Relaxed point defects in MgCd3Se4 (P-43m)

Each is one defect in a periodic cell, named by the atoms that it adds and removes. Nearby atoms may have rearranged, and its site needn't be the most stable one. Unless it was free, the lattice is the bulk crystal's, which may come from another functional.

Cd in place of one Se atom (Cd19Mg6Se23, charge -2), relaxed in r2SCAN+rVV10:
48
Lattice="-6.057 -6.057 6.057 -6.057 6.057 6.057 -6.057 0 -12.114" pbc="T T T"
Se -7.374 -1.301 -10.73
Cd -8.984 0.092 -9.161
Se -7.548 1.465 -7.451
Cd -9.906 -3.753 -7.181
Mg -6.244 -0.15 -5.963
Mg -12.119 0.016 -6.033
Cd -9.048 3.073 -6.036
Mg -11.884 -5.531 -5.913
Cd -9.507 -4.095 -4.556
Se -7.778 -1.708 -4.586
Se -13.529 -1.541 -4.591
Se -4.661 1.365 -4.562
Se -10.566 1.461 -4.594
Cd -12.115 -3.766 -3.521
Cd -11.986 3.135 -3.142
Cd -6.182 -3.011 -2.952
Cd -9.187 -0.159 -2.966
Cd -14.941 -0.113 -2.963
Cd -3.053 -0.042 -3.013
Cd -6.086 2.957 -3.014
Se -10.865 -1.661 -1.604
Se -13.355 1.53 -1.603
Se -7.617 1.433 -1.474
Se -4.605 -1.48 -1.413
Se -16.686 -1.371 -1.375
Se -10.617 4.614 -1.397
Se -7.372 -4.522 -1.124
Cd -9.292 -3.037 -0.052
Mg -12.109 -0.059 -0.021
Mg -6.088 0.042 0.034
Cd -9.115 2.998 0.05
Se -7.734 -1.388 1.397
Se -10.718 1.501 1.531
Se -4.581 1.559 1.456
Se -13.569 -1.488 1.568
Se -7.513 4.514 1.555
Cd -6.248 -2.898 2.918
Cd -9.151 0.073 3.093
Cd -5.978 3.045 3.164
Cd -15.005 0.103 3.285
Se -4.691 -1.264 4.339
Se -7.582 -4.538 4.51
Se -10.707 -1.452 4.602
Se -7.575 1.527 4.637
Cd -9.07 -2.961 6.013
Cd -9.032 3.121 6.171
Mg -11.984 -0.001 6.303
Se -10.521 1.559 7.74

Cd in place of one Se atom (Cd19Mg6Se23, charge -4), relaxed in r2SCAN+rVV10:
48
Lattice="-6.057 -6.057 6.057 -6.057 6.057 6.057 -6.057 0 -12.114" pbc="T T T"
Cd -8.999 -0.085 -9.045
Se -10.579 -1.493 -7.509
Se -7.533 1.488 -7.512
Mg -6.091 -0.106 -6.109
Cd -9.089 2.936 -5.999
Cd -9.895 -3.861 -5.641
Se -7.589 -1.564 -4.661
Se -4.56 1.409 -4.65
Se -10.683 1.453 -4.514
Cd -11.322 -2.411 -3.68
Cd -11.706 -5.115 -3.525
Cd -8.957 -0.017 -3.077
Cd -3.02 -0.04 -3.071
Cd -6.173 -2.936 -2.974
Cd -12.114 3.08 -2.963
Cd -15.133 0.145 -2.85
Se -4.539 -1.512 -1.451
Se -10.491 4.612 -1.525
Se -7.467 1.482 -1.441
Se -13.652 1.681 -1.362
Se -10.559 -1.205 -1.311
Cd -9.14 -3.057 -0.123
Mg -18.008 0.102 -0.055
Mg -6.025 -0.04 0.01
Cd -9.211 2.932 -0.018
Mg -12.23 0.115 0.05
Se -7.565 -1.504 1.448
Se -13.515 -1.577 1.484
Se -4.511 1.408 1.459
Se -7.552 4.458 1.463
Se -10.705 1.487 1.617
Cd -15.069 0.435 2.487
Cd -12.029 -3.091 3.007
Cd -9.106 -0.051 3.021
Cd -5.994 2.964 2.99
Cd -6.062 -2.939 3.106
Se -7.576 -4.595 4.525
Se -7.558 1.469 4.517
Se -10.604 -1.537 4.622
Se -13.545 1.437 4.63
Se -4.556 4.49 4.556
Mg -6.044 0.003 5.997
Cd -8.969 -3.042 6.146
Mg -12.135 -0.066 6.087
Cd -9.147 2.876 6.138
Se -7.553 4.496 7.411
Se -7.662 -1.258 7.532
Se -10.763 1.424 7.627

Cd in place of one Se atom (Cd19Mg6Se23, charge -3, atomic moments summing to 0.4 μB), relaxed in r2SCAN+rVV10:
48
Lattice="-6.057 -6.057 6.057 -6.057 6.057 6.057 -6.057 0 -12.114" pbc="T T T"
Cd -9.052 -0.115 -9.007
Se -10.573 -1.56 -7.45
Se -7.551 1.44 -7.472
Se -10.588 4.541 -7.53
Mg -6.051 -0.089 -6.062
Cd -9.083 2.955 -5.984
Cd -9.487 -3.532 -5.388
Se -7.529 -1.519 -4.587
Se -4.513 1.412 -4.608
Se -10.683 1.458 -4.514
Cd -11.52 -2.454 -3.827
Cd -11.799 -5.154 -3.45
Cd -6.128 -3.002 -2.96
Cd -9.004 -0.02 -3.028
Cd -2.961 -0.012 -3.006
Cd -5.969 2.938 -3.022
Cd -15.152 0.178 -2.898
Cd -12.137 3.044 -2.931
Se -10.521 4.637 -1.551
Se -4.545 -1.495 -1.458
Se -10.636 -1.36 -1.428
Se -7.496 1.483 -1.426
Se -13.683 1.646 -1.325
Cd -9.111 -3.071 -0.126
Mg -6.025 -0.022 0.023
Mg -12.177 0.056 -0.008
Cd -9.181 3.008 -0.014
Mg -18.033 -0.009 0.061
Se -7.566 -1.51 1.437
Se -13.461 -1.609 1.456
Se -4.507 1.421 1.494
Se -10.687 1.485 1.538
Se -7.537 4.519 1.462
Cd -15.169 0.268 2.338
Cd -9.111 -0.035 2.993
Cd -5.984 3.031 2.986
Cd -6.061 -2.938 3.087
Se -13.656 1.379 4.5
Se -7.541 1.497 4.478
Se -7.475 -4.604 4.62
Se -10.609 -1.517 4.602
Mg -12.175 -0.022 6.013
Mg -6.035 0.039 5.959
Cd -9.004 -3.043 6.117
Cd -9.148 2.884 6.085
Se -7.707 -1.197 7.462
Se -7.586 4.463 7.464
Se -10.779 1.446 7.575

One interstitial Cd atom (Cd37Mg12Se48, charge +2), relaxed in r2SCAN+rVV10:
97
Lattice="6.057 12.114 6.057 6.057 6.057 -12.114 -6.057 12.114 -6.057" pbc="T T T"
Se 1.457 19.666 -16.676
Cd 3.042 18.169 -14.94
Se 4.554 13.577 -13.572
Se 1.456 16.654 -13.555
Se 4.614 19.689 -13.554
Se 4.566 25.714 -13.558
Mg 6.067 12.127 -12.1
Cd 3.036 15.133 -12.075
Mg 0.003 18.163 -12.084
Mg 6.059 18.163 -12.085
Cd 3.022 21.194 -12.063
Mg 6.046 24.206 -12.111
Se 4.585 10.624 -10.661
Se 1.486 13.555 -10.628
Se -1.508 16.693 -10.63
Se 4.574 16.688 -10.624
Se 1.474 19.635 -10.618
Se 4.572 22.753 -10.623
Se 7.494 25.687 -10.598
Cd 0.122 15.25 -9.19
Cd 0.029 9.106 -9.092
Cd 3.077 12.118 -9.085
Cd 9.073 12.149 -9.073
Cd 6.063 15.146 -9.083
Cd 3.035 18.172 -9.074
Cd 9.046 18.184 -9.091
Cd 0.012 21.199 -9.073
Cd 6.049 21.196 -9.09
Cd 3.025 24.237 -9.089
Cd 9.08 24.209 -9.079
Cd 6.02 27.271 -9.08
Cd 5.949 9.19 -8.962
Se 1.54 10.614 -7.552
Se 10.599 19.685 -7.567
Se 4.582 7.494 -7.53
Se 7.57 10.634 -7.521
Se -1.448 13.608 -7.544
Se 4.609 13.581 -7.536
Se 1.495 16.686 -7.507
Se 7.525 16.701 -7.541
Se 4.585 19.644 -7.542
Se 1.481 22.757 -7.54
Se 7.524 22.751 -7.544
Se 4.573 25.708 -7.533
Cd -3.027 12.085 -6.053
Cd 3.078 15.134 -6.062
Cd 9.037 15.147 -6.053
Cd -3.022 15.337 -6.053
Mg 0.011 18.183 -6.061
Mg 6.054 18.176 -6.057
Mg 11.946 18.173 -6.069
Cd 3.035 21.202 -6.101
Cd 9.053 21.211 -6.064
Mg 6.057 24.232 -6.079
Cd 3.075 9.079 -6.047
Mg 0.174 12.106 -6.043
Mg 6.07 12.105 -6.046
Se 1.491 7.533 -4.605
Se 4.598 10.626 -4.572
Se 1.523 13.62 -4.552
Se 7.527 13.587 -4.572
Se 4.593 16.691 -4.581
Se 10.586 16.682 -4.559
Se 1.514 19.649 -4.595
Se 7.528 19.66 -4.586
Se 4.6 22.729 -4.605
Se -1.44 10.603 -4.545
Se -1.447 16.731 -4.533
Cd -0.133 21.071 -3.16
Cd 3.011 24.238 -3.222
Cd 3.047 6.096 -3.026
Cd 3.073 12.117 -3.028
Cd 6.055 15.137 -3.03
Cd 0.034 15.156 -3.014
Cd 3.035 18.146 -3.042
Cd 9.045 18.184 -3.028
Cd 0.132 8.957 -2.894
Se 1.458 4.616 -1.515
Se 4.584 7.547 -1.465
Se 1.493 10.664 -1.476
Se 4.582 13.602 -1.473
Se 1.492 16.709 -1.47
Se 7.527 16.695 -1.484
Se 4.618 19.629 -1.52
Se 1.441 22.725 -1.51
Cd 3.033 9.1 0.001
Mg 6.055 12.113 -0.022
Cd 3.028 15.14 -0.002
Cd 9.085 15.156 -0.035
Mg 6.059 18.153 0
Cd 3.026 20.994 -0.004
Se 7.497 13.642 1.446
Se 1.486 7.55 1.475
Se 4.566 10.668 1.477
Se 1.471 13.606 1.47
Se 4.561 16.709 1.469
Cd 6.025 15.169 3.017

One Mg vacancy (Cd36Mg11Se48, charge -2), relaxed in r2SCAN+rVV10:
95
Lattice="6.057 12.114 6.057 6.057 6.057 -12.114 -6.057 12.114 -6.057" pbc="T T T"
Cd 3.035 24.231 -15.126
Se 1.471 16.69 -13.628
Se 4.564 19.622 -13.605
Se 4.568 25.713 -13.586
Mg 6.051 12.087 -12.118
Cd 3.004 15.154 -12.146
Mg -0.007 18.158 -12.148
Mg 6.054 18.169 -12.112
Cd 3.028 21.196 -12.134
Mg 6.054 24.242 -12.111
Se 4.579 10.611 -10.636
Se 1.475 13.594 -10.636
Se 7.527 13.584 -10.639
Se -1.485 16.69 -10.644
Se 4.573 16.679 -10.634
Se 1.472 19.641 -10.644
Se 7.542 19.628 -10.623
Se 4.574 22.737 -10.632
Cd 6.144 8.992 -9.182
Cd 5.962 27.327 -9.174
Cd 3.038 12.091 -9.108
Cd -0.04 15.115 -9.075
Cd 6.088 15.161 -9.067
Cd 3.027 18.17 -9.083
Cd 6.076 21.199 -9.076
Cd 3.029 24.235 -9.079
Se 4.581 7.528 -7.565
Se 7.518 10.615 -7.553
Se 1.469 10.636 -7.541
Se -1.516 13.582 -7.535
Se 4.577 13.59 -7.541
Se 1.465 16.686 -7.541
Se 7.568 16.692 -7.53
Se 4.58 19.642 -7.526
Se 1.476 22.741 -7.532
Se 7.556 22.734 -7.52
Se 4.594 25.707 -7.54
Cd 3.035 9.06 -6.095
Mg -0.039 12.102 -6.065
Mg 6.064 12.104 -6.066
Cd 3.026 15.138 -6.058
Mg 6.091 18.164 -6.052
Cd 9.184 21.108 -6.147
Mg 6.057 24.212 -6.058
Cd -3.128 15.049 -5.972
Cd 9.17 15.216 -5.959
Mg -0.021 18.159 -6.047
Cd 3.025 21.189 -6.031
Se -4.727 13.447 -4.727
Se 10.766 16.816 -4.71
Se 1.473 7.537 -4.584
Se -1.522 10.632 -4.594
Se 4.568 10.629 -4.585
Se 1.464 13.587 -4.585
Se 7.537 13.59 -4.59
Se -1.507 16.673 -4.589
Se 4.576 16.69 -4.576
Se 1.447 19.649 -4.57
Se 7.565 19.644 -4.583
Se 4.569 22.753 -4.565
Cd -0.041 9.097 -3.059
Cd -3.126 12.201 -3.126
Cd 9.169 18.073 -3.115
Cd 6.068 21.171 -3.051
Cd 3.001 6.032 -3.023
Cd 6.052 9.078 -3.029
Cd 3.023 12.115 -3.03
Cd -0.026 15.141 -3.027
Cd 6.071 15.139 -3.022
Cd 3.022 18.185 -3.028
Cd 0.06 21.274 -2.94
Cd 2.936 24.124 -2.947
Se 1.474 4.554 -1.479
Se -1.481 7.527 -1.48
Se 4.565 7.531 -1.482
Se 1.468 10.625 -1.489
Se 4.577 13.586 -1.473
Se 1.475 16.682 -1.48
Se 7.549 16.698 -1.487
Se 4.573 19.651 -1.469
Se 1.337 22.872 -1.353
Cd 2.932 21.269 -0.107
Cd 3.031 9.1 0.02
Mg 6.056 12.107 0.032
Cd 3.028 15.143 0.022
Cd 9.066 15.113 0.005
Mg 6.051 18.156 -0.003
Se 4.568 10.633 1.5
Se 7.532 13.586 1.5
Se 4.592 16.677 1.497
Se 1.472 19.664 1.472
Cd 3.006 18.177 3.006
Cd 3.121 12.209 3.123
Cd 5.971 15.05 3.117
Se 4.727 13.449 4.721

One Cd vacancy (Cd35Mg12Se48, charge -2), relaxed in r2SCAN+rVV10:
95
Lattice="6.057 12.114 6.057 6.057 6.057 -12.114 -6.057 12.114 -6.057" pbc="T T T"
Mg 0.039 18.229 -18.095
Se 1.287 19.779 -16.561
Cd 3.022 12.114 -15.121
Cd 0 15.167 -15.14
Se 1.493 16.7 -13.602
Se 4.528 19.642 -13.605
Se 4.544 25.674 -13.61
Mg -0.046 18.226 -12.185
Cd 2.911 21.289 -12.238
Mg 0.016 12.109 -12.101
Cd 3.012 15.136 -12.127
Cd -3.017 15.154 -12.105
Mg 6.017 18.182 -12.141
Mg 6.034 24.22 -12.116
Cd 3.141 9.179 -11.991
Mg 5.995 12.036 -12.044
Se 1.486 19.649 -10.658
Se 4.553 22.719 -10.657
Se 1.501 13.571 -10.611
Se -1.457 16.698 -10.636
Se 4.572 16.689 -10.633
Se 7.518 19.644 -10.646
Se 7.53 25.699 -10.638
Se 4.767 10.492 -10.485
Cd 3.145 12.008 -9.173
Cd 0.06 9.087 -9.075
Cd -3.027 12.117 -9.054
Cd 0.002 15.125 -9.081
Cd 6.052 15.122 -9.088
Cd 3.015 18.187 -9.096
Cd 9.086 18.193 -9.071
Cd 6.053 21.214 -9.081
Cd 3.033 24.224 -9.099
Cd 3.141 6.156 -8.972
Cd 8.961 12.004 -9.004
Se 4.77 7.663 -7.667
Se 7.342 10.486 -7.692
Se 1.529 10.633 -7.53
Se -1.487 13.604 -7.508
Se 4.577 13.578 -7.533
Se 1.475 16.699 -7.528
Se 7.532 16.689 -7.537
Se 4.585 19.642 -7.522
Se 10.625 19.651 -7.515
Se 1.475 22.74 -7.54
Se 7.553 22.724 -7.509
Se 4.583 25.697 -7.531
Cd 3.142 8.976 -6.165
Cd -3.031 9.099 -6.054
Mg 6.118 12.035 -6.135
Mg 0.014 12.087 -6.079
Cd 3.036 15.127 -6.071
Mg 0.01 6.052 -6.05
Cd -3.145 15.033 -5.955
Cd 9.095 15.139 -6.046
Mg -0.038 18.148 -6.043
Mg 6.09 18.186 -6.03
Cd 3.029 21.2 -6.047
Se 1.497 7.548 -4.6
Se 4.572 10.63 -4.602
Se -1.49 10.651 -4.572
Se 1.463 13.599 -4.582
Se 7.523 13.575 -4.591
Se -1.532 16.687 -4.586
Se 4.577 16.695 -4.576
Se 10.618 16.697 -4.569
Se 1.46 19.647 -4.578
Se 7.58 19.645 -4.565
Se 4.581 22.743 -4.556
Cd 6.049 9.075 -3.067
Cd 3.03 12.097 -3.061
Cd -3.139 12.21 -3.146
Cd 0.002 3.03 -2.988
Cd 3.015 6.042 -3.033
Cd -0.005 9.078 -3.047
Cd -0.064 15.132 -3.043
Cd 6.077 15.144 -3.03
Cd 3.025 18.175 -3.023
Cd -0.029 21.192 -3.01
Se 1.49 4.577 -1.463
Se -1.464 7.525 -1.469
Se 4.577 7.538 -1.486
Se 1.468 10.644 -1.487
Se 4.575 13.588 -1.484
Se 1.461 16.682 -1.494
Se 7.553 16.702 -1.485
Se 4.584 19.654 -1.477
Se 1.455 22.752 -1.47
Cd 3.002 9.071 0
Mg 6.059 12.111 0.003
Cd 3.02 15.143 -0.007
Se 1.474 7.522 1.474
Se 4.564 10.637 1.474
Se 7.537 13.594 1.486
Se 4.573 16.684 1.485
